Relaxed structures: NbV on amorphous HfO2

The learned potential PET-MAD made the oxide and the electrode by melting and quenching. DFT then relaxed the atoms toward forces of 0.1 eV/Å.

A periodic stack of oxide and electrode (Hf42Nb38O84V38), relaxed in r2SCAN:
202
Lattice="10.5 0 0 0 10.5 0 0 0 26.1541" pbc="T T T"
Hf 6.137 3.934 0.046
O 7.991 5.201 0.205
Hf 1.284 1.285 0.468
Hf 10.42 8.428 0.618
Hf 7.837 0.963 0.747
O 9.801 1.89 0.727
O 5.856 2.006 0.961
O 1.181 9.923 1.205
O 8.953 9.725 1.313
O 7.037 7.318 1.486
O 10.008 4.487 1.592
O 1.498 7.484 1.581
O 2.284 5.055 1.742
O 3.887 9.538 1.844
O 6.547 10.106 1.911
O 6.306 4.468 1.998
O 9.599 7.119 2.059
Hf 8.078 5.57 2.233
O 1.352 2.046 2.386
O 7.972 2.203 2.408
Hf 9.86 2.802 2.816
Hf 0.804 5.898 2.75
Hf 7.918 8.674 2.848
Hf 2.203 8.886 2.934
Hf 5.843 2.683 2.992
O 4.077 1.381 3.271
Hf 5.171 10.155 3.435
O 8.909 4.482 3.726
O 4.233 3.813 3.783
O 0.998 4.034 3.932
O 7.816 6.791 3.884
Hf 2.573 2.64 3.959
O 1.492 7.242 4.11
O 1.192 10.101 4.067
O 6.421 1.14 4.273
O 3.793 8.882 4.344
O 6.442 8.855 4.415
O 8.967 9.554 4.371
O 6.69 3.797 4.679
O 9.615 2.029 4.755
Hf 7.934 5.486 5.398
Hf 0.028 0.246 5.491
O 10.188 5.722 5.522
O 1.527 1.82 5.557
Hf 4.88 4.206 5.723
Hf 7.444 2.119 5.796
O 5.787 6.062 5.769
Hf 4.747 7.813 5.823
Hf 0.183 3.739 5.874
O 2.867 3.806 5.976
Hf 7.972 8.988 6.147
Hf 0.953 7.116 6.16
O 2.995 6.76 6.333
O 5.454 2.373 6.421
O 8.682 3.767 6.394
O 10.274 8.845 6.426
O 8.42 0.469 6.574
O 8.17 7.047 6.694
O 6.041 8.959 6.871
Nb 2.313 2.245 7.539
Nb 2.847 4.963 7.864
V 5.918 2.922 8.173
V 3.047 7.615 8.187
V 8.272 3.772 8.307
V 5.594 5.437 8.282
Nb 3.113 10.126 8.38
Nb 0.222 8.981 8.518
V 8.512 6.689 8.553
Nb 8.458 1.055 8.709
V 0.308 3.485 8.695
Nb 5.582 8.294 8.759
V 0.732 0.931 9.179
Nb 0.881 6.35 9.239
V 5.715 0.794 9.53
Nb 7.865 8.972 9.848
V 4.362 3.518 9.917
V 6.936 5.956 10.237
V 1.699 3.554 10.277
Nb 3.905 6.427 10.339
V 3.293 1.187 10.367
V 6.979 3.24 10.468
Nb 2.144 9.029 10.669
Nb 9.561 4.841 10.846
V 9.484 2.371 10.892
V 9.951 10.255 11.033
Nb 9.76 7.543 11.112
V 4.883 9.636 11.075
Nb 7.459 0.627 11.631
V 5.355 1.896 11.942
V 6.371 7.826 11.892
Nb 1.311 1.258 12.032
Nb 1.856 6.112 11.979
V 3.14 3.184 12.193
Nb 5.184 5.016 12.262
V 3.805 7.962 12.713
Nb 8.039 5.997 12.931
Nb 7.777 3.266 13.039
Nb 0.265 3.931 13.184
V 8.803 8.855 13.234
Nb 0.886 8.994 13.205
Nb 3.561 0.217 13.322
Nb 9.638 1.131 13.516
Nb 6.211 9.548 13.675
V 0.027 6.465 13.758
V 3.198 5.136 14.115
V 4.781 2.84 14.213
Nb 2.181 2.5 14.72
V 6.237 4.794 14.651
Nb 6.771 1.347 14.833
Nb 5.183 7.065 14.85
V 2.281 7.715 14.774
V 7.864 7.369 15.123
Nb 1.21 0.122 15.544
V 8.756 10.185 15.454
Nb 8.887 5.225 15.734
V 4.137 9.313 15.657
Nb 1.192 4.878 15.849
Nb 9.617 2.48 15.893
Nb 10.393 7.997 16.086
V 4.069 4.157 16.232
V 4.339 1.259 16.324
V 6.716 3.31 16.656
V 3.018 6.626 16.675
Nb 6.863 9.132 16.723
Nb 6.379 5.786 17.168
Nb 1.705 2.455 17.511
Nb 2.238 9.075 17.606
Nb 10.095 0.29 17.742
Nb 7.33 1.404 17.831
V 9.761 3.919 17.907
V 0.45 6.131 17.934
V 8.689 7.216 17.915
Nb 4.796 7.814 17.943
V 4.628 2.817 18.22
V 4.66 10.377 18.222
O 7.405 6.091 18.975
O 2.905 2.469 19.3
O 8.753 8.309 19.628
O 0.426 6.481 19.85
O 7.433 1.853 19.927
O 9.199 3.986 19.91
O 1.984 9.015 19.921
Hf 1.778 0.707 19.956
Hf 7.224 4.168 20.033
O 4.964 7.405 20.027
O 10.284 10.413 19.996
O 6.305 9.866 20.134
O 3.86 0.227 20.178
O 5.207 3.324 20.261
Hf 6.963 7.721 20.394
Hf 0.138 8.351 20.432
Hf 0.48 4.57 20.496
Hf 8.329 0.106 20.671
Hf 5.578 1.241 20.739
O 2.585 5.031 20.828
Hf 3.853 8.793 20.862
Hf 3.328 3.229 21.127
O 1.218 2.634 21.227
O 7.056 5.903 21.299
O 7.908 8.973 21.936
O 1.663 0.168 22.092
O 7.391 3.56 22.09
O 9.31 1.117 22.235
O 6.845 0.79 22.309
O 4.266 1.831 22.279
O 0.517 5.518 22.443
O 0.128 8.245 22.448
O 2.796 7.796 22.479
O 4.975 9.085 22.566
O 4.62 5.855 22.683
Hf 2.546 5.668 22.763
Hf 0.509 1.721 22.953
Hf 6.56 5.229 23.099
O 2.779 3.654 23.272
Hf 7.83 2.167 23.559
O 6.607 7.437 23.58
Hf 1.638 9.276 23.634
Hf 6.755 9.612 23.563
O 9.723 2.976 23.898
O 8.376 5.607 23.949
Hf 10.025 6.745 23.883
Hf 4.527 7.52 24.01
O 5.957 3.305 24.084
Hf 4.188 2.296 24.292
O 5.321 0.622 24.549
O 0.883 0.503 24.568
O 2.969 6.262 24.701
O 7.891 0.356 24.797
O 3.306 9.087 24.833
O 0.792 8.092 24.951
O 5.703 5.747 25.157
O 0.343 5.517 25.274
O 8.917 7.921 25.266
O 5.778 8.672 25.429
O 7.821 2.812 25.618
Hf 7.197 7.04 25.669
O 3.187 1.209 25.848
O 1.214 3.187 25.76
O 4.069 3.746 25.84
Hf 9.666 3.877 25.759
Hf 2.358 4.812 25.997
Hf 4.445 10.124 26.121

A periodic stack of oxide and electrode (Hf42Nb38O84V38), relaxed in r2SCAN:
202
Lattice="10.5 0 0 0 10.5 0 0 0 25.2885" pbc="T T T"
O 4.188 3.552 0.289
O 1.871 5.705 0.27
Hf 6.368 2.972 0.415
Hf 3.267 1.627 0.531
Hf 5.92 10.294 0.536
Hf 6.116 6.982 0.635
O 7.408 8.841 0.712
O 8.311 3.625 0.755
O 4.568 8.673 0.812
O 1.614 8.302 0.895
O 4.27 6.125 1.08
O 10.108 5.45 1.265
O 5.158 1.545 1.535
O 7.735 6.194 1.535
Hf 0.629 3.645 1.558
Hf 0.453 9.952 1.704
O 0.245 1.637 1.879
O 2.737 0.144 1.964
O 2.498 2.809 2.004
Hf 0.931 6.781 2.184
O 5.987 3.88 2.339
Hf 3.899 4.474 2.31
O 9.934 8.184 2.277
O 6.271 10.168 2.633
Hf 7.945 4.467 2.728
Hf 7.92 8.796 2.698
O 9.02 10.426 2.671
O 5.927 7.658 2.767
O 1.838 4.96 2.858
Hf 4.277 9.013 2.971
O 7.795 2.272 3.144
O 9.82 3.752 3.236
O 2.675 7.734 3.295
Hf 9.644 1.587 3.627
Hf 5.898 1.806 3.649
Hf 2.466 1.314 3.735
O 0.866 10.43 3.802
O 4.031 2.928 3.896
O 4.551 5.591 3.966
O 4.28 0.343 4.06
O 7.692 5.859 4.133
O 0.271 6.44 4.208
O 0.984 2.485 4.525
O 7.599 8.492 4.681
Hf 6.071 6.951 4.803
Hf 0.706 4.469 4.854
O 4.564 8.412 4.951
O 6.349 3.309 5.13
Hf 3.002 6.992 5.29
O 6.494 0.783 5.424
Hf 9.118 6.801 5.414
O 9.401 0.704 5.509
Hf 4.568 4.134 5.629
O 2.512 4.948 5.693
O 2.476 0.567 5.772
O 9.451 4.768 5.81
Hf 0.691 9.985 6.026
O 1.659 8.228 6.051
O 9.52 8.649 6.247
Hf 4.571 0.315 6.282
O 4.766 6.184 6.286
Hf 7.835 9.987 6.412
O 4.133 2.324 6.487
O 7.267 6.824 6.558
V 6.999 2.476 6.9
Nb 9.742 2.019 7.231
O 5.852 9.471 7.381
Nb 2.171 1.866 7.555
V 9.939 4.937 7.625
V 1.863 4.879 7.71
V 7.048 5.351 7.811
V 9.422 7.694 8.032
Nb 1.471 7.577 8.141
Nb 5.153 3.126 8.335
Nb 4.256 6.367 8.301
Nb 3.933 9.129 8.643
Nb 6.95 8.046 8.789
V 6.158 0.316 8.912
V 8.143 3.406 9.048
Nb 0.843 10.452 9.029
Nb 8.684 0.522 9.154
V 3.553 1.106 9.449
V 0.582 2.809 9.464
V 8.532 5.784 9.821
Nb 3.14 4.06 9.856
V 0.422 5.36 9.894
V 5.835 5.437 10.047
Nb 9.853 8.269 10.428
V 6.402 2.256 10.455
Nb 2.564 6.837 10.741
V 5.032 8.082 10.682
V 2.377 9.562 10.858
V 7.34 9.768 10.994
V 2.008 1.817 11.31
Nb 9.368 3.008 11.41
Nb 4.729 0.257 11.518
V 7.349 7.191 11.535
Nb 10.274 0.381 11.867
V 4.612 2.992 11.89
Nb 7.133 4.434 12.016
V 1.907 4.52 12.003
Nb 9.796 5.99 12.339
Nb 4.858 5.828 12.743
Nb 1.001 8.457 12.767
V 3.659 8.601 12.846
Nb 7.092 1.333 12.884
V 6.104 8.823 12.991
V 8.754 8.916 12.999
V 2.351 0.503 13.184
Nb 0.703 2.886 13.52
V 3.519 3.239 13.838
Nb 2.325 6.275 14.068
V 8.415 3.814 14.16
V 9.133 1.348 14.341
Nb 7.413 6.483 14.313
V 5.98 3.439 14.448
Nb 4.777 0.525 14.54
V 10.291 5.116 14.773
V 0.027 10.156 14.867
Nb 10.163 7.604 15.058
Nb 7.541 9.617 15.147
Nb 4.96 8.058 15.219
Nb 2.313 9.136 15.225
V 4.828 5.316 15.467
Nb 1.946 1.389 15.654
Nb 2.257 4.135 15.798
V 10.138 2.936 16.152
Nb 7.129 1.852 16.326
V 8.336 5.109 16.421
V 4.374 2.728 16.55
Nb 3.029 7.031 16.796
Nb 3.931 0.024 17.172
V 6.338 4.308 17.248
Nb 0.418 5.665 17.152
Nb 8.816 8.445 17.215
Nb 9.511 0.651 17.258
V 6.088 6.778 17.345
V 6.402 9.558 17.332
Nb 1.102 9.267 17.811
V 3.734 4.914 18.004
Nb 8.871 3.396 18.423
Hf 1.566 2.227 18.53
O 2.379 0.137 18.726
O 5.482 5.319 18.704
O 10.38 7.704 18.686
O 7.212 7.94 18.711
O 2.243 4.176 19.119
Hf 8.703 6.319 19.091
O 5.388 10.072 19.098
O 10.161 1.745 19.312
Hf 1.263 6.063 19.918
Hf 4.027 0.807 20.067
Hf 6.369 4.119 20.141
O 4.809 2.86 20.276
Hf 6.931 9.24 20.323
O 9.124 9.826 20.36
O 2.397 2.033 20.509
O 3.254 5.958 20.531
O 8.123 3.126 20.607
O 7.496 5.764 20.688
O 9.884 6.487 20.922
Hf 9.029 1.267 21.012
Hf 3.171 3.863 21.037
O 1.564 7.829 20.989
O 6.982 0.659 21.144
O 3.358 9.627 21.119
O 5.529 7.928 21.228
Hf 10.188 8.462 21.482
O 1.141 4.66 21.572
Hf 9.368 4.555 21.742
Hf 3.52 7.657 21.695
O 5.272 4.979 21.876
O 7.982 8.271 21.942
O 4.487 1.054 22.088
O 0.868 0.223 22.358
O 9.921 2.637 22.389
Hf 6.774 6.699 22.453
Hf 2.893 0.059 22.922
O 8.724 0.463 23.011
O 7.836 4.93 23.01
Hf 6.258 1.024 23.055
O 3.093 3.557 23.072
O 2.944 6.167 23.316
O 10.145 8.348 23.384
O 3.074 8.688 23.511
O 10.129 5.35 23.606
O 5.927 2.946 23.668
Hf 1.488 4.753 23.737
Hf 4.742 4.698 23.786
O 6.444 9.649 23.788
Hf 0.013 1.253 23.863
O 5.208 6.847 23.921
Hf 8.481 9.165 24.119
O 7.758 7.143 24.307
O 4.457 0.603 24.509
O 1.89 0.806 24.616
O 0.766 3.132 24.871
Hf 8.585 5.375 24.966
O 7.154 1.214 25.098
O 6.364 5.009 25.112
Hf 3.084 7.366 25.096
O 9.888 10.294 25.259

A periodic stack of oxide and electrode (Hf42Nb38O84V38), relaxed in r2SCAN:
202
Lattice="10.5 0 0 0 10.5 0 0 0 25.3215" pbc="T T T"
O 5.773 4.226 0.092
O 3.031 4.583 0.09
O 4.693 9.63 0.136
O 9.699 0.589 0.299
Hf 1.39 0.472 0.414
O 7.385 9.511 0.44
O 9.609 8.07 0.511
Hf 7.927 3.921 0.621
Hf 4.564 5.852 0.593
O 8.112 5.87 0.646
O 3.102 7.406 0.818
Hf 0.969 7.418 1.106
O 5.594 1.583 1.167
Hf 3.839 2.938 1.309
O 9.878 3.318 1.304
Hf 7.7 7.769 1.372
O 5.679 7.371 1.607
O 1.868 3.31 1.884
O 2.651 10.084 1.904
Hf 4.262 8.89 2.053
Hf 9.386 1.523 2.167
O 4.505 4.732 2.284
O 0.737 0.846 2.361
O 7.653 2.98 2.408
O 0.58 5.863 2.51
O 7.921 0.41 2.934
O 0.547 8.365 2.868
Hf 6.135 1.488 3.157
O 4.133 2.366 3.24
O 8.382 8.289 3.16
O 5.192 10.105 3.318
Hf 0.961 3.989 3.627
O 7.875 5.853 3.721
O 3.17 8.285 3.723
Hf 1.535 9.947 3.67
O 9.757 2.596 3.917
Hf 9.977 6.953 4.044
Hf 4.443 4.223 4.238
O 6.24 3.171 4.356
Hf 8.214 3.974 4.381
O 2.54 4.985 4.429
O 10.176 10.422 4.63
O 10.039 4.998 4.709
O 4.913 6.175 4.712
Hf 8.146 9.787 4.721
O 2.77 0.185 5.088
O 6.647 0.735 5.075
Hf 2.995 6.925 5.209
O 1.337 2.652 5.291
Hf 6.823 6.703 5.27
O 1.026 7.421 5.392
Hf 4.72 9.944 5.424
O 6.431 8.7 5.455
O 8.774 7.724 5.571
Hf 10.104 1.632 5.89
O 6.933 4.797 5.986
O 8.405 2.801 6.132
O 4.267 3.562 6.207
O 3.887 8.305 6.329
O 4.694 1.157 6.482
Hf 6.223 2.61 6.484
Hf 2.764 1.877 6.632
O 8.598 10.481 6.764
O 0.825 0.672 7.226
V 8.971 7.384 7.512
Nb 0.927 7.59 7.62
Nb 7.181 8.98 7.615
Nb 7.137 5.291 8.018
V 8.472 3.065 8.13
V 4.187 4.277 8.055
V 9.967 9.632 8.149
Nb 1.746 4.478 8.196
V 5.205 0.555 8.312
Nb 3.93 8.559 8.387
V 7.939 0.98 8.555
Nb 2.17 0.009 8.78
Nb 0.232 2.014 8.871
Nb 9.669 5.216 9.078
V 5.853 2.924 9.359
V 2.406 6.546 9.453
Nb 5.419 6.524 9.555
Nb 3.017 2.376 9.799
V 8.165 7.556 9.978
V 10.341 7.379 10.219
Nb 6.423 9.192 10.197
V 9.338 10.218 10.381
Nb 4.411 0.218 10.59
V 3.607 4.721 10.589
Nb 1.713 8.833 10.684
Nb 0.826 4.13 10.771
V 9.004 2.681 10.872
Nb 7.108 4.606 10.885
V 7.041 1.27 11.122
V 0.772 1.277 11.451
Nb 4.092 7.756 11.651
V 6.67 6.883 12.158
Nb 1.662 6.169 12.275
V 2.854 0.318 12.407
Nb 9.144 5.901 12.371
Nb 5.08 2.579 12.499
V 4.706 5.224 12.544
Nb 7.737 9.23 12.681
V 9.155 1.11 12.776
Nb 10.381 8.915 12.804
Nb 2.462 3.204 12.956
V 5.246 9.915 12.979
V 7.707 3.379 13.068
V 10.363 3.484 13.224
V 6.861 1.118 13.939
Nb 2.527 8.7 13.984
V 5.632 7.594 14.099
Nb 0.868 0.815 14.307
V 6.439 5.303 14.31
V 3.322 6.263 14.316
V 0.358 6.622 14.422
Nb 3.995 1.009 14.839
V 8.392 7.483 14.801
V 8.88 4.903 15.04
V 8.81 10.197 14.974
Nb 3.785 3.961 15.209
V 1.04 4.58 15.348
Nb 9.061 2.391 15.412
V 6.461 9.62 15.408
Nb 6.261 3.002 15.601
Nb 0.157 8.867 15.825
Nb 4.385 8.606 16.196
Nb 1.674 2.379 16.282
Nb 2.132 7.109 16.524
V 6.679 7.106 16.568
V 4.852 5.745 16.683
V 7.111 0.836 16.828
Nb 2.285 10.274 16.846
Nb 9.896 6.377 17.145
V 10.075 0.56 17.301
V 4.379 1.284 17.326
Nb 7.379 4.749 17.268
Nb 8.312 8.923 17.579
Nb 10.075 3.71 17.84
V 8.153 2.32 18.172
O 1.5 6.52 18.413
Nb 5.687 9.716 18.427
Hf 2.532 4.643 18.48
O 4.33 5.524 18.543
O 1.042 0.201 18.569
O 9.463 7.555 18.901
O 3.885 2.753 18.966
Hf 0.817 8.603 19.064
O 1.255 3.085 19.196
O 6.878 3.819 19.156
Hf 5.719 6.667 19.369
Hf 2.391 1.41 19.649
Hf 5.668 2.115 19.819
O 9.678 4.397 19.838
O 4.869 8.392 19.899
O 8.045 1.794 20.054
Hf 8.14 10.322 20.236
O 6.064 0.112 20.437
O 2.289 9.712 20.542
O 2.313 4.966 20.647
O 7.36 6.179 20.609
O 9.997 9.504 20.694
O 0.799 7.491 20.82
Hf 9.243 7.322 20.922
Hf 7.996 4.174 20.982
O 3.969 1.371 21.153
Hf 4.275 9.819 21.22
Hf 0.623 3.863 21.26
O 4.843 6.161 21.39
O 7.647 8.515 21.487
O 1.599 2.075 21.565
O 6.371 3.024 21.567
O 9.394 2.874 22.033
O 9.495 5.559 22.026
Hf 1.042 9.084 22.174
Hf 3.097 5.603 22.341
Hf 6.327 7.128 22.498
O 2.419 7.518 22.82
O 5.116 8.842 22.79
O 3.967 3.76 22.942
O 9.975 7.901 23.049
O 2.864 10.215 23.021
Hf 3.014 1.873 23.068
O 1.437 4.478 23.082
O 7.132 5.108 23.054
O 10.362 10.498 23.194
Hf 5.888 3.467 23.43
O 7.807 0.286 23.502
O 5.066 1.519 23.589
Hf 9.362 1.823 23.687
Hf 9.199 6.097 23.986
O 4.683 6.654 24.023
O 7.666 7.554 24.036
Hf 3.541 8.505 24.19
Hf 8.978 9.312 24.253
O 0.874 2.148 24.35
O 9.402 4.048 24.407
O 7.459 2.413 24.602
Hf 6.193 0.477 24.884
O 1.529 9.09 25.034
O 0.487 6 25.075
O 3.032 1.63 25.249
Hf 0.978 4.023 25.272

A periodic stack of oxide and electrode (Hf42Nb38O84V38), relaxed in r2SCAN:
202
Lattice="10.5 0 0 0 10.5 0 0 0 25.6402" pbc="T T T"
Hf 8.294 4.544 0.002
Hf 3.3 9.084 0.033
Hf 5.578 1.656 0.164
Hf 8.735 9.002 0.155
Hf 5.644 6.63 0.355
O 1.864 0.087 0.688
O 6.977 8.388 0.834
O 4.404 0.158 0.946
O 1.459 5.128 0.938
O 9.989 7.6 0.942
O 2.097 7.776 1.101
O 7.001 0.719 1.335
O 3.989 5.496 1.322
O 7.046 5.499 1.387
O 5.26 2.99 1.547
O 9.527 4.684 1.539
O 4.559 8.078 1.65
O 10.445 2.01 1.737
O 2.633 2.813 1.742
O 9.387 9.883 1.869
Hf 0.727 3.836 2.337
Hf 5.985 9.658 2.42
Hf 2.688 0.733 2.524
Hf 8.552 1.281 2.64
Hf 3.231 6.919 2.76
Hf 0.008 8.368 2.789
O 7.826 3.09 2.901
Hf 4.126 3.858 2.882
Hf 8.214 5.048 3.127
O 9.033 7.013 3.278
O 1.435 9.838 3.289
O 4.304 10.4 3.478
O 1.313 6.963 3.578
O 4.623 5.606 3.685
O 7.289 0.211 3.792
O 2.133 4.401 3.762
O 6.363 8.432 3.976
O 1.828 1.702 4.126
O 10.015 4.35 4.071
O 3.738 7.794 4.472
O 9.495 1.306 4.552
O 4.304 2.918 4.625
O 9.786 9.108 4.631
O 7.257 5.842 4.748
Hf 8.072 7.79 4.907
Hf 0.712 0.069 5.148
Hf 0.903 5.915 5.297
Hf 4.461 9.441 5.432
Hf 2.353 3.116 5.553
Hf 4.756 6.239 5.661
Hf 7.8 0.464 5.822
Hf 9.585 2.979 5.907
O 2.582 10.101 5.894
O 5.708 0.464 6.048
O 7.504 2.529 5.988
O 2.889 5.327 5.984
O 9.597 6.499 6.019
Hf 5.48 2.562 6.351
O 0.708 4.168 6.365
O 5.789 4.617 6.408
O 0.832 1.745 6.471
O 5.475 7.97 6.497
O 7.897 9.055 6.599
Nb 7.869 5.385 6.734
O 3.505 2.288 7.001
V 7.007 7.504 7.615
V 2.541 6.223 7.695
Nb 2.35 8.966 7.681
V 2.146 1.173 7.938
Nb 9.887 7.038 8.123
V 4.418 7.528 8.22
Nb 10.033 1.364 8.321
Nb 7.761 2.704 8.427
V 8.198 9.813 8.477
Nb 0.328 4.51 8.626
Nb 5.62 4.957 8.557
Nb 5.797 0.183 8.904
Nb 4.272 2.676 9.045
V 0.426 9.932 9.352
V 6.698 7.837 9.69
Nb 8.053 5.474 9.835
Nb 1.571 7.594 9.848
V 1.68 2.33 10.019
Nb 2.947 5.16 9.995
V 2.633 0.06 10.178
V 9.333 3.131 10.536
Nb 9.197 8.511 10.611
V 8.048 0.838 10.665
Nb 3.989 8.536 10.676
V 4.678 1.123 11.142
Nb 10.382 6 11.192
Nb 6.569 3.14 11.264
Nb 5.448 6.177 11.285
V 6.415 9.504 11.258
V 0.106 0.915 11.463
V 3.865 3.772 11.674
Nb 1.043 3.751 12.032
V 1.307 9.204 11.975
V 2.385 1.544 12.629
Nb 7.743 7.26 12.627
Nb 2.613 6.509 12.657
V 8.293 4.822 12.795
V 9.006 9.985 12.78
V 3.763 10.104 12.823
Nb 9.028 2.265 13.083
Nb 6.536 0.434 13.316
V 5.417 5.032 13.419
Nb 5.303 8.041 13.447
V 4.676 2.376 13.515
Nb 10.394 7.77 13.552
V 0.141 5.014 13.976
V 0.615 10.423 14.225
V 6.866 3.117 14.268
V 2.487 8.721 14.495
Nb 2.751 4.199 14.568
Nb 0.811 2.362 14.953
V 4.039 6.56 15.149
Nb 8.075 9.054 15.092
Nb 3.268 0.903 15.294
V 6.757 6.224 15.266
V 9.163 6.37 15.391
V 1.514 6.631 15.358
V 8.945 1.102 15.459
V 8.784 3.752 15.574
V 6.572 1.141 15.843
Nb 5.301 9.027 15.985
Nb 4.965 3.878 16.094
V 0.447 4.547 16.503
Nb 10.478 8.285 16.707
V 1.213 0.305 16.78
Nb 2.942 8.555 17.046
V 2.768 2.973 17.228
Nb 4.88 1.058 17.431
Nb 7.562 7.901 17.387
Nb 2.619 5.604 17.502
Nb 5.313 6.324 17.569
V 8.569 5.111 17.756
V 8.389 0.75 17.852
Nb 10.119 2.426 17.861
Nb 6.971 3.161 17.903
O 1.166 0.884 18.706
O 10.476 7.65 18.762
O 3.214 2.924 19.243
O 2.895 9.24 19.189
Hf 4.885 8.614 19.332
O 4.978 0.285 19.43
Hf 0.823 9.363 19.382
Hf 3.006 0.97 19.648
O 7.606 1.666 19.604
O 7.039 8.611 19.631
O 9.001 5.329 19.703
O 2.246 5.596 19.715
O 6.095 3.65 19.903
Hf 4.142 4.643 19.924
O 5.226 6.534 19.904
O 10.047 2.684 19.976
Hf 7.282 6.567 20.007
O 9.642 10.254 20.117
Hf 0.404 6.27 20.215
Hf 8.269 3.575 20.555
Hf 5.865 1.661 20.691
O 1.678 0.115 21.13
O 8.897 7.513 21.144
O 1.187 7.981 21.116
Hf 8.132 9.43 21.223
Hf 10.476 1.362 21.401
O 3.943 1.563 21.511
O 6.4 10.418 21.604
O 7.371 5.275 21.847
O 4.124 8.739 21.759
O 4.469 4.526 21.92
O 1.437 2.769 22.122
O 10.349 5.525 22.078
O 6.773 2.645 22.297
O 8.952 0.399 22.411
O 9.31 2.914 22.36
Hf 2.275 9.062 22.422
O 7.245 8.32 22.899
Hf 8.681 6.68 23.042
Hf 2.837 1.698 23.224
Hf 5.935 4.416 23.166
Hf 5.52 9.412 23.179
Hf 0.384 4.017 23.403
O 1.117 0.539 23.579
Hf 8.126 1.701 23.733
O 3.612 10.302 23.807
O 1.907 5.31 24.113
O 6.434 0.498 24.226
O 9.676 8.011 24.173
O 1.992 8.179 24.223
O 7.209 5.901 24.412
O 4.195 2.642 24.461
O 9.748 5.468 24.535
O 1.66 2.808 24.74
O 4.772 5.25 24.662
O 4.886 8.134 24.698
O 9.569 2.901 24.804
O 6.958 3.141 24.87
O 9.159 0.373 25.048
Hf 0.849 6.811 25.289
Hf 3.085 4.303 25.435
Hf 0.441 1.257 25.454
